Relaxed structures from a DFT study of these cases:
- bis(cyclopentadienyl)ruthenium adsorbed on a full inhibitor layer of butylphosphonic acid (bound by BuPO3H2 → PC4H10O3* + ½ H2; 5.7 per nm²) on bare Ru(0001)
- the reaction RuCp2 → C10H9Ru* + H* (by C-H scission; RuCp2 = bis(cyclopentadienyl)ruthenium) at a full inhibitor layer of butylphosphonic acid (bound by BuPO3H2 → PC4H10O3* + ½ H2; 5.7 per nm²) on bare Ru(0001)
- the reaction [C4H10O3P]H* + RuCp2 → [C4H10O3P]Ru(C5H5)* + CpH (RuCp2 = bis(cyclopentadienyl)ruthenium) at a full inhibitor layer of butylphosphonic acid (bound by BuPO3H2 → PC4H10O3* + ½ H2; 5.7 per nm²) on bare Ru(0001)
- bis(cyclopentadienyl)ruthenium adsorbed on a full inhibitor layer of butylphosphonic acid (bound by BuPO3H2 → PC4H10O3* + ½ H2; 5.7 per nm²), less one molecule per cell, on bare Ru(0001)
- the reaction RuCp2 → C10H9Ru* + H* (by C-H scission; RuCp2 = bis(cyclopentadienyl)ruthenium) at a full inhibitor layer of butylphosphonic acid (bound by BuPO3H2 → PC4H10O3* + ½ H2; 5.7 per nm²), less one molecule per cell, on bare Ru(0001)
- the reaction [C4H10O3P]H* + RuCp2 → [C4H10O3P]Ru(C5H5)* + CpH (RuCp2 = bis(cyclopentadienyl)ruthenium) at a full inhibitor layer of butylphosphonic acid (bound by BuPO3H2 → PC4H10O3* + ½ H2; 5.7 per nm²), less one molecule per cell, on bare Ru(0001)

They can include metastable forms and reference structures, such as a clean host or a free molecule. Learned potentials proposed many of the starting structures, and made any amorphous part.

A slab (C42H90O24P8Ru101), relaxed in r2SCAN+rVV10 with the first 50 atoms held:
265
Lattice="13.485 0 0 -6.7425 11.6784 0 0 0 32.5" pbc="T T F"
Ru 0 1.557 6
Ru 2.697 1.557 6
Ru 5.394 1.557 6
Ru 8.091 1.557 6
Ru 10.788 1.557 6
Ru -1.349 3.893 6
Ru 1.348 3.893 6
Ru 4.045 3.893 6
Ru 6.742 3.893 6
Ru 9.439 3.893 6
Ru -2.697 6.229 6
Ru 0 6.229 6
Ru 2.697 6.229 6
Ru 5.394 6.229 6
Ru 8.091 6.229 6
Ru -4.046 8.564 6
Ru -1.349 8.564 6
Ru 1.348 8.564 6
Ru 4.045 8.564 6
Ru 6.742 8.564 6
Ru -5.394 10.9 6
Ru -2.697 10.9 6
Ru 0 10.9 6
Ru 2.697 10.9 6
Ru 5.394 10.9 6
Ru 1.348 0.779 8.126
Ru 4.045 0.779 8.126
Ru 6.742 0.779 8.126
Ru 9.439 0.779 8.126
Ru 12.136 0.779 8.126
Ru 0 3.114 8.126
Ru 2.697 3.114 8.126
Ru 5.394 3.114 8.126
Ru 8.091 3.114 8.126
Ru 10.788 3.114 8.126
Ru -1.349 5.45 8.126
Ru 1.348 5.45 8.126
Ru 4.045 5.45 8.126
Ru 6.742 5.45 8.126
Ru 9.439 5.45 8.126
Ru -2.697 7.786 8.126
Ru 0 7.786 8.126
Ru 2.697 7.786 8.126
Ru 5.394 7.786 8.126
Ru 8.091 7.786 8.126
Ru -4.046 10.121 8.126
Ru -1.349 10.121 8.126
Ru 1.348 10.121 8.126
Ru 4.045 10.121 8.126
Ru 6.742 10.121 8.126
Ru 5.401 1.541 10.236
Ru -0.01 1.557 10.246
Ru 2.696 1.557 10.246
Ru -1.346 3.893 10.234
Ru 4.041 3.898 10.244
Ru 6.754 3.903 10.249
Ru 9.437 3.899 10.204
Ru -2.701 6.232 10.249
Ru 8.087 1.553 10.256
Ru 10.765 1.558 10.263
Ru 1.347 3.899 10.253
Ru 0.007 6.23 10.253
Ru 2.688 6.232 10.275
Ru 5.391 6.236 10.265
Ru 8.086 6.229 10.274
Ru -4.055 8.565 10.264
Ru -1.344 8.573 10.258
Ru 1.351 8.564 10.27
Ru 4.042 8.564 10.275
Ru 6.739 8.568 10.27
Ru -5.394 10.895 10.263
Ru -2.688 10.891 10.264
Ru 0.01 10.894 10.253
Ru 2.704 10.888 10.278
Ru 5.389 10.894 10.268
Ru 5.395 3.098 12.24
Ru 1.344 0.793 12.265
Ru 4.051 0.776 12.277
Ru 6.75 0.794 12.279
Ru 12.11 0.8 12.28
Ru -0.03 3.094 12.288
Ru 2.689 3.107 12.269
Ru 10.79 3.141 12.269
Ru -1.354 5.441 12.263
Ru 1.321 5.444 12.317
Ru 4.038 5.449 12.302
Ru 6.717 5.443 12.324
Ru 9.459 5.44 12.296
Ru -2.7 7.779 12.274
Ru -0.01 7.766 12.286
Ru 2.7 7.793 12.334
Ru 5.395 7.779 12.28
Ru 8.068 7.797 12.319
Ru -4.034 10.142 12.298
Ru -1.3 10.14 12.319
Ru 1.36 10.121 12.299
Ru 4.057 10.098 12.335
Ru 6.756 10.144 12.317
Ru 9.388 0.74 12.356
Ru 8.086 3.114 12.369
H 7.209 2.166 13.463
C 9.273 3.811 13.898
O 2.59 3.111 14.331
O 4.066 0.826 14.397
O 12.005 0.779 14.352
O 0.067 2.999 14.361
O 5.228 3.057 14.377
C 10.404 3.064 14.419
O -0.242 7.551 14.35
O 8.059 7.933 14.42
O 9.047 0.517 14.545
H 10.405 1.997 14.517
O 6.53 5.118 14.519
O 1.195 5.248 14.456
O 4.034 5.352 14.532
H 8.631 5.906 14.529
O -2.663 8.027 14.461
O 4.334 10.036 14.499
O -3.861 10.221 14.455
O 6.777 10.463 14.517
H 4.59 2.317 14.623
C 9.352 5.113 14.559
O 2.957 7.64 14.605
H -3.311 8.798 14.574
O -1.099 9.998 14.554
H 3.409 6.741 14.7
P 1.298 3.752 14.851
H 5.172 8.799 14.938
P 5.398 11.068 14.922
H -5.768 11.508 14.901
P 5.216 4.52 14.994
P -1.2 8.541 14.97
P -3.65 11.584 15.114
O 1.666 0.561 15.161
H -0.192 11.362 15.163
C 11.061 3.856 15.431
C 10.497 5.148 15.424
O 5.661 8.015 15.368
O 6.696 0.59 15.525
H 1.216 6.226 15.606
P 7.196 7.919 15.641
P 8.212 1.032 15.709
H 7.118 5.824 15.719
O 1.412 9.332 15.707
H -2.561 6.05 15.824
H -1.474 3.591 15.856
P 2.203 8.11 15.941
O 8.151 2.518 16.012
O 7.296 6.553 16.397
O 1.448 6.815 16.413
C 1.49 3.611 16.638
C 5.224 4.089 16.737
C -1.39 8.155 16.733
H -5.702 10.023 16.7
C 5.319 11.217 16.718
H -1.924 11.5 16.676
H 12.151 1.663 16.761
H 1.654 2.541 16.778
H 4.578 3.203 16.777
H 2.449 4.104 16.83
H -1.022 7.123 16.76
H -4.514 8.749 16.783
C -3.005 11.372 16.786
H 6.243 3.709 16.898
Ru 9.381 4.071 16.922
H -2.472 8.087 16.887
C 7.906 8.965 16.925
H 4.256 11.164 16.945
H 0.203 0.917 17.119
H 3.935 9.242 17.051
H -3.178 10.331 17.068
H 2.244 10.912 17.098
H 4.153 7.516 17.169
H 5.775 10.334 17.167
C 8.755 0.286 17.26
C 12.613 0.835 17.304
C 3.413 8.31 17.251
H 9.664 0.835 17.525
H 0.229 5.156 17.485
H 3.285 1.651 17.603
H -0.458 3.537 17.57
C 0.47 4.104 17.658
H 3.796 5.435 17.654
H 0.236 9.23 17.653
C 4.804 5.048 17.84
H 9.481 6.747 17.847
C 3.216 0.601 17.899
H 5.467 5.917 17.866
C -0.775 8.912 17.899
H 2.153 0.404 18.069
H -1.348 9.817 18.1
C 9.453 5.737 18.221
H 7.219 1.43 18.255
H -1.871 5.149 18.267
H 0.191 11.388 18.25
C 7.717 0.46 18.37
C 10.582 4.887 18.429
C 7.51 8.612 18.358
H 7.408 7.532 18.458
C 8.273 5.02 18.609
H 7.265 5.391 18.556
H 6.525 9.024 18.589
C 2.811 8.334 18.655
H 1.99 9.056 18.704
C 12.315 0.981 18.796
C 10.085 3.616 18.881
H 2.374 7.356 18.887
H 5.023 0.797 19.024
H 11.248 0.796 18.961
C 8.663 3.732 19.014
H -0.042 7.219 18.969
H -0.983 2.018 19.08
H 10.675 2.76 19.15
H 4.086 3.5 19.125
C 1.047 3.93 19.064
H 1.992 4.482 19.115
C -0.78 8.012 19.132
H -3.97 8.678 19.123
C 4.019 0.394 19.184
H 1.309 2.873 19.199
C 4.825 4.307 19.175
H -1.752 7.509 19.213
H 7.996 2.942 19.318
H 5.794 3.811 19.296
H -4.845 10.183 19.309
C -4.952 9.097 19.378
H -2.591 10.998 19.353
H 4.236 9.706 19.477
H 6.222 10.714 19.521
H 0.698 0.303 19.636
H 4.715 8.023 19.592
C 13.117 0.093 19.729
C 3.86 8.7 19.699
C 8.32 0.353 19.766
H 9.144 1.068 19.862
H 2.034 11.042 19.885
H -0.092 5.442 20.132
H -0.802 3.837 20.217
C 0.146 4.38 20.206
H 3.168 2.065 20.299
H 3.596 5.718 20.268
C 3.409 1.009 20.437
C 4.548 5.192 20.378
C -0.491 8.744 20.432
H 0.441 9.309 20.371
H 5.329 5.948 20.498
H 2.487 0.498 20.724
H -1.29 9.451 20.667
H 12.837 0.265 20.771
H 6.878 1.602 20.806
C 8.162 8.694 20.797
H -0.26 11.566 20.823
C 7.309 0.598 20.879
H 8.102 7.606 20.885
C 3.348 8.651 21.132
H 7.189 9.105 21.079
H 0.632 4.215 21.17
H 4.099 0.936 21.28
H 4.504 4.61 21.301
H -0.405 8.051 21.272
H 2.558 9.386 21.299
H 2.934 7.668 21.37
H -4.588 9.048 21.523
H 4.148 8.858 21.846
H 7.765 0.505 21.866

A slab (C42H90O24P8Ru101), relaxed in r2SCAN+rVV10 with the first 50 atoms held:
265
Lattice="13.485 0 0 -6.7425 11.6784 0 0 0 32.5" pbc="T T F"
Ru 0 1.557 6
Ru 2.697 1.557 6
Ru 5.394 1.557 6
Ru 8.091 1.557 6
Ru 10.788 1.557 6
Ru -1.349 3.893 6
Ru 1.348 3.893 6
Ru 4.045 3.893 6
Ru 6.742 3.893 6
Ru 9.439 3.893 6
Ru -2.697 6.229 6
Ru 0 6.229 6
Ru 2.697 6.229 6
Ru 5.394 6.229 6
Ru 8.091 6.229 6
Ru -4.046 8.564 6
Ru -1.349 8.564 6
Ru 1.348 8.564 6
Ru 4.045 8.564 6
Ru 6.742 8.564 6
Ru -5.394 10.9 6
Ru -2.697 10.9 6
Ru 0 10.9 6
Ru 2.697 10.9 6
Ru 5.394 10.9 6
Ru 1.348 0.779 8.126
Ru 4.045 0.779 8.126
Ru 6.742 0.779 8.126
Ru 9.439 0.779 8.126
Ru 12.136 0.779 8.126
Ru 0 3.114 8.126
Ru 2.697 3.114 8.126
Ru 5.394 3.114 8.126
Ru 8.091 3.114 8.126
Ru 10.788 3.114 8.126
Ru -1.349 5.45 8.126
Ru 1.348 5.45 8.126
Ru 4.045 5.45 8.126
Ru 6.742 5.45 8.126
Ru 9.439 5.45 8.126
Ru -2.697 7.786 8.126
Ru 0 7.786 8.126
Ru 2.697 7.786 8.126
Ru 5.394 7.786 8.126
Ru 8.091 7.786 8.126
Ru -4.046 10.121 8.126
Ru -1.349 10.121 8.126
Ru 1.348 10.121 8.126
Ru 4.045 10.121 8.126
Ru 6.742 10.121 8.126
Ru 5.401 1.542 10.236
Ru -0.008 1.558 10.243
Ru 2.697 1.557 10.246
Ru -1.346 3.894 10.231
Ru 4.042 3.899 10.244
Ru 6.753 3.904 10.249
Ru 9.435 3.9 10.205
Ru -2.701 6.23 10.248
Ru 8.086 1.553 10.256
Ru 10.763 1.559 10.261
Ru 1.348 3.9 10.251
Ru 0.007 6.23 10.253
Ru 2.688 6.233 10.276
Ru 5.391 6.237 10.266
Ru 8.086 6.232 10.276
Ru -4.057 8.566 10.266
Ru -1.343 8.573 10.258
Ru 1.351 8.564 10.271
Ru 4.042 8.563 10.274
Ru 6.739 8.568 10.272
Ru -5.393 10.895 10.265
Ru -2.688 10.892 10.266
Ru 0.009 10.895 10.253
Ru 2.701 10.888 10.278
Ru 5.39 10.894 10.265
Ru 5.395 3.1 12.241
Ru 1.344 0.794 12.265
Ru 4.051 0.775 12.281
Ru 6.749 0.795 12.28
Ru 12.109 0.804 12.272
Ru -0.03 3.094 12.282
Ru 2.691 3.106 12.266
Ru 10.787 3.14 12.267
Ru -1.354 5.44 12.262
Ru 1.323 5.443 12.316
Ru 6.719 5.446 12.327
Ru 9.46 5.44 12.296
Ru 4.039 5.451 12.306
Ru -2.701 7.777 12.27
Ru -0.009 7.764 12.289
Ru 2.7 7.795 12.337
Ru 5.394 7.779 12.282
Ru 8.067 7.801 12.329
Ru -4.035 10.142 12.304
Ru -1.3 10.138 12.32
Ru 1.358 10.123 12.301
Ru 4.057 10.1 12.327
Ru 6.756 10.146 12.317
Ru 9.388 0.738 12.359
Ru 8.081 3.114 12.37
H 7.234 2.145 13.472
C 9.265 3.812 13.896
O 12.002 0.8 14.338
O 0.073 2.992 14.347
O 2.599 3.1 14.327
O 4.069 0.823 14.401
C 10.388 3.048 14.41
O 5.242 3.068 14.378
O -0.246 7.532 14.36
O 8.053 7.948 14.449
O -2.667 8.01 14.445
H 10.367 1.982 14.509
O 6.541 5.14 14.523
O 1.205 5.238 14.45
O 4.04 5.359 14.539
H 8.651 5.915 14.537
O -1.101 9.985 14.546
O 4.33 10.044 14.47
O -3.858 10.219 14.468
O 6.77 10.48 14.516
O 9.043 0.501 14.592
H 4.6 2.335 14.628
C 9.362 5.111 14.559
O 2.955 7.663 14.625
H -3.322 8.769 14.572
H 3.406 6.765 14.718
P 1.306 3.741 14.841
H 5.171 8.795 14.943
P 5.385 11.086 14.899
H -5.763 11.517 14.919
P 5.23 4.534 14.996
P -1.206 8.529 14.963
P -3.641 11.58 15.128
O 1.675 0.557 15.196
H -0.192 11.372 15.178
C 11.063 3.828 15.42
C 10.517 5.129 15.411
O 5.649 8.017 15.39
O 6.688 0.593 15.558
H 1.224 6.223 15.599
P 8.206 1.032 15.746
P 7.186 7.934 15.667
O 1.375 9.33 15.734
H 7.146 5.839 15.764
H -2.528 6.029 15.798
H -1.482 3.54 15.854
O 8.155 2.522 16.03
P 2.183 8.119 15.959
O 7.304 6.573 16.435
O 1.449 6.805 16.411
C 1.472 3.611 16.627
C 5.249 4.1 16.739
C -1.483 8.193 16.72
H -5.782 10.058 16.7
C 5.238 11.198 16.682
H -1.906 11.517 16.69
H 1.553 2.539 16.81
H 4.606 3.211 16.782
H 2.461 4.041 16.815
H -1.367 7.106 16.777
H -2.556 8.377 16.843
H 4.162 11.212 16.844
C -2.986 11.388 16.801
H 6.269 3.722 16.897
Ru 9.4 4.074 16.92
H -4.595 8.799 16.943
C 7.814 9.009 16.97
H 12.178 1.622 17.083
H 3.896 9.26 17.084
H 5.592 10.253 17.093
H -3.159 10.358 17.116
H 0.199 0.74 17.235
H 0.051 5.161 17.17
H 4.109 7.533 17.237
H 2.163 10.918 17.192
C 8.713 0.304 17.324
C 3.371 8.333 17.289
C 12.611 0.68 17.438
H 3.256 1.687 17.537
H 9.641 0.821 17.59
C 0.466 4.241 17.587
H 3.837 5.472 17.627
H -0.371 3.556 17.745
H -0.598 9.885 17.726
C 4.829 5.061 17.839
C 3.227 0.65 17.882
H 5.512 5.912 17.886
H 9.514 6.753 17.885
H 0.258 8.377 17.934
C -0.735 8.813 17.879
H 2.174 0.428 18.079
H -1.826 5.152 18.203
C 9.498 5.733 18.234
H 7.226 1.537 18.281
H 0.112 11.518 18.313
C 7.677 0.549 18.423
C 10.635 4.883 18.398
C 7.272 8.709 18.367
H 6.203 8.933 18.414
C 8.333 5.004 18.646
H 7.322 5.371 18.633
H 7.362 7.64 18.574
H 2.013 5.195 18.686
C 2.735 8.389 18.679
H 1.962 9.163 18.706
C 10.162 3.602 18.849
C 12.366 0.494 18.936
C 1.153 4.559 18.913
H 2.23 7.44 18.896
H 4.994 1.058 19.022
C 8.744 3.713 19.025
H 11.289 0.541 19.135
H 10.767 2.739 19.081
H 4.029 3.534 19.102
C 4.048 0.529 19.167
C 4.798 4.311 19.169
H -1.762 7.488 19.234
C -1.483 8.546 19.182
H -2.432 9.094 19.164
H -5.517 10.556 19.232
H 5.919 11.155 19.21
H 8.088 2.922 19.34
H 1.56 3.633 19.335
H 5.747 3.778 19.3
H -2.427 11.157 19.326
H -4.419 9.208 19.429
H -0.087 6.209 19.538
C 8.007 9.485 19.453
H 0.698 1.441 19.622
H 4.19 9.678 19.584
H -0.696 2.503 19.659
H 4.588 7.974 19.684
C 8.26 0.436 19.829
C -0.373 1.475 19.825
C 3.761 8.686 19.767
H 9.157 1.06 19.9
C 0.284 5.264 19.94
H 1.863 11.088 19.991
H -0.583 4.667 20.233
H 2.991 2.074 20.282
H 3.601 5.749 20.262
C 3.347 1.05 20.414
C 4.535 5.194 20.377
C -0.684 8.929 20.416
H -0.342 9.963 20.351
H 5.338 5.924 20.514
H 0.203 8.301 20.516
H 2.481 0.432 20.664
H 6.972 1.88 20.826
H 0.851 5.49 20.847
C 7.441 9.22 20.841
H 6.378 0.232 20.905
C 7.285 0.837 20.931
H -0.52 1.248 20.883
H 6.396 9.533 20.906
H 7.482 8.154 21.081
C 3.178 8.629 21.172
H 4.019 1.044 21.275
H 4.462 4.604 21.293
H -1.272 8.824 21.33
H 2.383 9.367 21.303
H 2.747 7.646 21.378
H -5.486 9.757 21.611
H 7.733 0.725 21.92
H 3.941 8.823 21.929

A slab (C32H80O24P8Ru100), relaxed in r2SCAN+rVV10 with the first 50 atoms held:
244
Lattice="13.485 0 0 -6.7425 11.6784 0 0 0 30" pbc="T T F"
Ru 0 1.557 6
Ru 2.697 1.557 6
Ru 5.394 1.557 6
Ru 8.091 1.557 6
Ru 10.788 1.557 6
Ru -1.349 3.893 6
Ru 1.348 3.893 6
Ru 4.045 3.893 6
Ru 6.742 3.893 6
Ru 9.439 3.893 6
Ru -2.697 6.229 6
Ru 0 6.229 6
Ru 2.697 6.229 6
Ru 5.394 6.229 6
Ru 8.091 6.229 6
Ru -4.046 8.564 6
Ru -1.349 8.564 6
Ru 1.348 8.564 6
Ru 4.045 8.564 6
Ru 6.742 8.564 6
Ru -5.394 10.9 6
Ru -2.697 10.9 6
Ru 0 10.9 6
Ru 2.697 10.9 6
Ru 5.394 10.9 6
Ru 1.348 0.779 8.126
Ru 4.045 0.779 8.126
Ru 6.742 0.779 8.126
Ru 9.439 0.779 8.126
Ru 12.136 0.779 8.126
Ru 0 3.114 8.126
Ru 2.697 3.114 8.126
Ru 5.394 3.114 8.126
Ru 8.091 3.114 8.126
Ru 10.788 3.114 8.126
Ru -1.349 5.45 8.126
Ru 1.348 5.45 8.126
Ru 4.045 5.45 8.126
Ru 6.742 5.45 8.126
Ru 9.439 5.45 8.126
Ru -2.697 7.786 8.126
Ru 0 7.786 8.126
Ru 2.697 7.786 8.126
Ru 5.394 7.786 8.126
Ru 8.091 7.786 8.126
Ru -4.046 10.121 8.126
Ru -1.349 10.121 8.126
Ru 1.348 10.121 8.126
Ru 4.045 10.121 8.126
Ru 6.742 10.121 8.126
Ru 5.4 1.551 10.237
Ru 10.786 1.557 10.234
Ru -1.353 3.894 10.25
Ru 0 6.232 10.241
Ru 0.004 1.557 10.252
Ru 2.691 1.566 10.264
Ru 8.094 1.566 10.257
Ru 1.347 3.898 10.261
Ru 4.032 3.893 10.256
Ru 6.761 3.898 10.266
Ru 9.43 3.898 10.269
Ru -2.705 6.227 10.262
Ru 2.694 6.234 10.26
Ru 5.403 6.226 10.26
Ru 8.09 6.23 10.266
Ru -4.053 8.56 10.272
Ru -1.35 8.564 10.259
Ru 1.35 8.56 10.266
Ru 4.048 8.56 10.257
Ru 6.746 8.56 10.269
Ru -5.393 10.899 10.272
Ru -2.695 10.892 10.255
Ru 0.011 10.897 10.257
Ru 2.705 10.887 10.254
Ru 5.397 10.896 10.258
Ru 5.388 3.102 12.239
Ru 1.353 0.789 12.316
Ru 4.054 0.789 12.258
Ru 6.743 0.774 12.279
Ru 9.448 0.756 12.265
Ru 12.122 0.806 12.268
Ru -0.036 3.119 12.277
Ru 2.663 3.128 12.33
Ru 8.115 3.108 12.346
Ru 10.778 3.15 12.272
Ru -1.389 5.435 12.271
Ru 6.755 5.431 12.338
Ru 9.465 5.433 12.287
Ru 1.326 5.474 12.295
Ru 4.043 5.453 12.286
Ru -2.701 7.77 12.302
Ru -0.016 7.771 12.29
Ru 2.719 7.797 12.316
Ru 5.4 7.775 12.263
Ru 8.081 7.773 12.339
Ru -4.036 10.133 12.299
Ru -1.315 10.137 12.29
Ru 1.374 10.105 12.284
Ru 4.066 10.094 12.307
Ru 6.745 10.117 12.311
O 9.352 0.573 14.33
O 12.022 0.838 14.338
O -0.112 3.242 14.323
O 4.037 0.875 14.351
O 5.236 3.076 14.374
O 1.199 5.416 14.39
O -0.207 7.695 14.385
O 4.294 10.065 14.44
O 8.161 2.846 14.53
O 2.441 3.212 14.509
O 6.568 5.125 14.531
O 4.062 5.393 14.463
O 8.174 7.847 14.471
O -2.624 8.089 14.539
O -1.103 10.128 14.458
O -3.893 10.266 14.452
O 1.511 0.649 14.605
O 6.821 0.747 14.556
H 4.56 2.354 14.593
O 3.049 7.701 14.586
H -3.31 8.822 14.633
O 6.698 10.449 14.616
H 3.402 6.764 14.711
H -6.07 11.239 14.654
H -0.123 11.467 14.75
P 2.892 0.045 14.941
P 1.142 3.939 14.866
P 5.269 11.125 14.916
P 8.251 1.4 14.951
P 5.227 4.56 14.963
P -1.18 8.693 14.96
H 5.604 8.413 15.066
O 1.572 9.581 15.455
H 1.126 6.55 15.602
H 7.489 5.541 15.705
O 5.933 7.759 15.715
P 7.515 7.619 15.78
P 2.273 8.339 15.835
H -0.797 5.434 16.076
O 7.777 6.209 16.408
O 1.428 7.117 16.377
C 0.824 4.097 16.642
C 3.289 0.012 16.713
H 4.328 0.354 16.735
C 8.489 1.204 16.719
H 4.468 3.281 16.723
H -1.32 3.91 16.72
C 5.058 4.208 16.717
C 5.105 11.304 16.698
H 9.565 1.361 16.845
C -1.278 8.642 16.756
H 4.255 9.124 16.841
H -5.607 9.728 16.761
H 8.3 0.145 16.932
H 11.594 1.753 16.865
C -0.577 4.7 16.86
H 4.051 11.108 16.912
H -0.239 1.247 17.019
H -0.885 7.667 17.045
H -2.351 8.612 16.97
H -3.437 10.645 17.03
H 0.889 3.122 17.124
H 6.045 3.951 17.098
H 1.593 4.74 17.077
H 3.525 5.664 17.067
H -4.305 8.592 17.101
C 8.092 8.704 17.076
C 3.418 8.544 17.202
H 5.68 10.505 17.18
H -0.95 10.722 17.24
C 12.227 0.972 17.298
H 2.358 1.854 17.323
H 7.829 3.155 17.29
H 3.812 7.562 17.446
H 0.442 9.708 17.48
C 4.369 5.226 17.607
H -2.648 6.288 17.623
C -0.638 9.736 17.597
C 2.478 0.835 17.702
H 6.665 1.879 17.652
C 7.734 2.128 17.657
H 1.469 0.42 17.8
H 5.062 6.038 17.848
C -0.77 5.369 18.218
H 2.438 10.18 18.226
H -0.143 6.267 18.262
C 7.498 8.39 18.448
H 6.405 8.458 18.401
C -2.234 5.723 18.462
C 2.82 9.179 18.456
H 3.201 3.735 18.581
H 10.639 4.822 18.555
H 7.733 7.356 18.716
C 12.058 0.909 18.812
H 1.961 8.593 18.805
C 3.845 4.569 18.879
H 11.048 0.545 19.036
H 4.107 1.41 18.972
H -0.407 4.721 19.02
C 3.161 0.861 19.067
C 8.274 2.065 19.081
H 9.321 2.388 19.071
C -1.019 9.573 19.064
H 12.741 0.148 19.214
H 11.583 2.983 19.171
H 2.251 5.999 19.207
H -2.113 9.558 19.152
H 4.699 9.877 19.221
H -5.692 10.365 19.245
H -0.191 2.605 19.319
H -3.308 11.517 19.347
H 8.278 1.025 19.424
H 4.677 4.127 19.438
H -2.368 6.315 19.371
H -0.68 8.59 19.415
C -1.195 2.229 19.518
H -4.365 9.263 19.547
C 8.026 9.331 19.524
C 3.852 9.282 19.574
H -0.757 11.654 19.601
H 7.457 3.969 19.715
C 3.058 5.52 19.769
H 4.252 8.285 19.783
H 2.018 2.497 19.927
H 0.649 10.641 19.929
C -0.442 10.666 19.948
C 7.478 2.928 20.049
H 6.443 2.582 20.119
C 2.315 1.475 20.172
H 3.7 6.306 20.171
H 1.4 0.897 20.33
H 12.177 2.134 20.601
H 2.611 4.995 20.616
H 2.938 10.912 20.675
C 7.463 9.028 20.905
H 6.374 9.113 20.91
C 3.296 9.894 20.851
H -0.759 10.56 20.988
H 2.859 1.506 21.118
H 7.904 2.906 21.053
H 7.717 8.011 21.215
H 2.456 9.31 21.234
H 4.054 9.944 21.636
H 7.856 9.715 21.656
